Relaxed structures from a DFT study of CO adsorbed on N/Ti-terminated TiN(100)

They can include metastable forms and reference structures, such as a clean host or a free molecule. Learned potentials proposed many of the starting structures, and made any amorphous part.

A slab (CN48OTi48), relaxed in rev-vdW-DF2 with the first 48 atoms held:
98
Lattice="10.7848 0 0 -4.148 9.9552 0 0 0 22.5" pbc="T T F"
N 0.01 0 6
Ti 2.084 0.415 6
N 4.158 0.83 6
Ti 6.232 1.244 6
N 8.306 1.659 6
Ti -0.405 2.074 6
N 1.669 2.489 6
Ti 3.743 2.904 6
N 5.817 3.318 6
Ti 7.891 3.733 6
N -0.82 4.148 6
Ti 1.254 4.563 6
N 3.328 4.978 6
Ti 5.402 5.392 6
N 7.476 5.807 6
Ti -1.234 6.222 6
N 0.84 6.637 6
Ti 2.914 7.052 6
N 4.988 7.466 6
Ti 7.062 7.881 6
N -1.649 8.296 6
Ti 0.425 8.711 6
N 2.499 9.126 6
Ti 4.573 9.54 6
Ti 0.01 0 8.115
N 2.084 0.415 8.115
Ti 4.158 0.83 8.115
N 6.232 1.244 8.115
Ti 8.306 1.659 8.115
N -0.405 2.074 8.115
Ti 1.669 2.489 8.115
N 3.743 2.904 8.115
Ti 5.817 3.318 8.115
N 7.891 3.733 8.115
Ti -0.82 4.148 8.115
N 1.254 4.563 8.115
Ti 3.328 4.978 8.115
N 5.402 5.392 8.115
Ti 7.476 5.807 8.115
N -1.234 6.222 8.115
Ti 0.84 6.637 8.115
N 2.914 7.052 8.115
Ti 4.988 7.466 8.115
N 7.062 7.881 8.115
Ti -1.649 8.296 8.115
N 0.425 8.711 8.115
Ti 2.499 9.126 8.115
N 4.573 9.54 8.115
Ti 2.086 0.421 10.219
N 4.158 0.83 10.242
Ti 6.23 1.238 10.219
N 8.306 1.664 10.243
Ti -0.402 2.084 10.217
N 1.669 2.489 10.24
Ti 3.738 2.899 10.219
N 5.818 3.32 10.249
Ti 7.891 3.767 10.244
N -0.823 4.15 10.248
Ti 1.246 4.556 10.217
N 3.333 4.979 10.243
Ti 5.434 5.405 10.244
N 7.476 5.807 10.22
Ti -1.266 6.21 10.244
N 0.835 6.635 10.243
Ti 2.923 7.058 10.217
N 4.991 7.464 10.248
Ti 7.062 7.847 10.244
N -1.65 8.295 10.249
Ti 0.43 8.715 10.219
N 2.499 9.125 10.24
Ti 4.57 9.53 10.217
N -4.138 9.951 10.243
Ti 0.01 0 12.232
Ti 4.158 0.83 12.236
Ti 8.306 1.659 12.232
Ti 1.671 2.488 12.235
Ti 5.811 3.309 12.241
Ti -0.811 4.142 12.243
Ti 3.328 4.977 12.232
Ti 0.84 6.637 12.232
Ti 4.979 7.472 12.243
Ti -1.643 8.306 12.241
Ti 2.498 9.127 12.235
N 2.084 0.416 12.386
N 6.232 1.243 12.386
N -0.404 2.072 12.384
N 3.742 2.903 12.386
N 7.896 3.703 12.376
N 1.256 4.563 12.384
N 5.372 5.385 12.376
Ti 7.477 5.809 12.354
N -1.204 6.229 12.376
N 2.912 7.051 12.384
N 7.057 7.913 12.376
N 0.426 8.712 12.386
N 4.572 9.542 12.384
C 7.479 5.827 14.496
O 7.482 5.85 15.647

A slab (CN48OTi48), relaxed in rev-vdW-DF2 with the first 48 atoms held:
98
Lattice="10.7848 0 0 -4.148 9.9552 0 0 0 22.5" pbc="T T F"
N 0.01 0 6
Ti 2.084 0.415 6
N 4.158 0.83 6
Ti 6.232 1.244 6
N 8.306 1.659 6
Ti -0.405 2.074 6
N 1.669 2.489 6
Ti 3.743 2.904 6
N 5.817 3.318 6
Ti 7.891 3.733 6
N -0.82 4.148 6
Ti 1.254 4.563 6
N 3.328 4.978 6
Ti 5.402 5.392 6
N 7.476 5.807 6
Ti -1.234 6.222 6
N 0.84 6.637 6
Ti 2.914 7.052 6
N 4.988 7.466 6
Ti 7.062 7.881 6
N -1.649 8.296 6
Ti 0.425 8.711 6
N 2.499 9.126 6
Ti 4.573 9.54 6
Ti 0.01 0 8.115
N 2.084 0.415 8.115
Ti 4.158 0.83 8.115
N 6.232 1.244 8.115
Ti 8.306 1.659 8.115
N -0.405 2.074 8.115
Ti 1.669 2.489 8.115
N 3.743 2.904 8.115
Ti 5.817 3.318 8.115
N 7.891 3.733 8.115
Ti -0.82 4.148 8.115
N 1.254 4.563 8.115
Ti 3.328 4.978 8.115
N 5.402 5.392 8.115
Ti 7.476 5.807 8.115
N -1.234 6.222 8.115
Ti 0.84 6.637 8.115
N 2.914 7.052 8.115
Ti 4.988 7.466 8.115
N 7.062 7.881 8.115
Ti -1.649 8.296 8.115
N 0.425 8.711 8.115
Ti 2.499 9.126 8.115
N 4.573 9.54 8.115
N 0.01 0 10.241
Ti 2.083 0.41 10.22
N 4.158 0.827 10.244
Ti 6.232 1.248 10.22
N 8.306 1.659 10.242
Ti -0.405 2.071 10.22
N 1.669 2.491 10.244
Ti 3.744 2.909 10.22
N 5.817 3.319 10.241
Ti 7.888 3.731 10.22
N -0.819 4.149 10.244
Ti 1.254 4.579 10.232
N 3.327 4.978 10.243
Ti 5.398 5.389 10.22
N 7.478 5.808 10.244
Ti -1.22 6.228 10.232
N 0.839 6.637 10.237
Ti 2.899 7.045 10.232
N 4.985 7.465 10.244
Ti 7.065 7.884 10.22
N -1.648 8.295 10.243
Ti 0.425 8.695 10.232
N 2.498 9.125 10.243
Ti 4.576 9.542 10.22
Ti 0.009 0.001 12.236
Ti 4.158 0.831 12.235
Ti 8.306 1.659 12.235
Ti 1.669 2.488 12.235
Ti 5.818 3.318 12.236
Ti -0.823 4.144 12.234
Ti 3.333 4.975 12.236
Ti 7.476 5.807 12.235
Ti 4.988 7.467 12.235
Ti -1.654 8.299 12.235
Ti 2.502 9.13 12.234
Ti 0.839 6.637 12.282
N 2.083 0.416 12.386
N 6.232 1.245 12.387
N -0.405 2.074 12.387
N 3.744 2.902 12.386
N 7.891 3.733 12.387
N 1.256 4.552 12.384
N 5.404 5.393 12.386
N -1.245 6.22 12.383
N 2.924 7.055 12.383
N 7.06 7.881 12.386
N 0.423 8.722 12.382
N 4.573 9.541 12.387
O 0.827 6.654 14.634
C 0.801 6.686 15.776
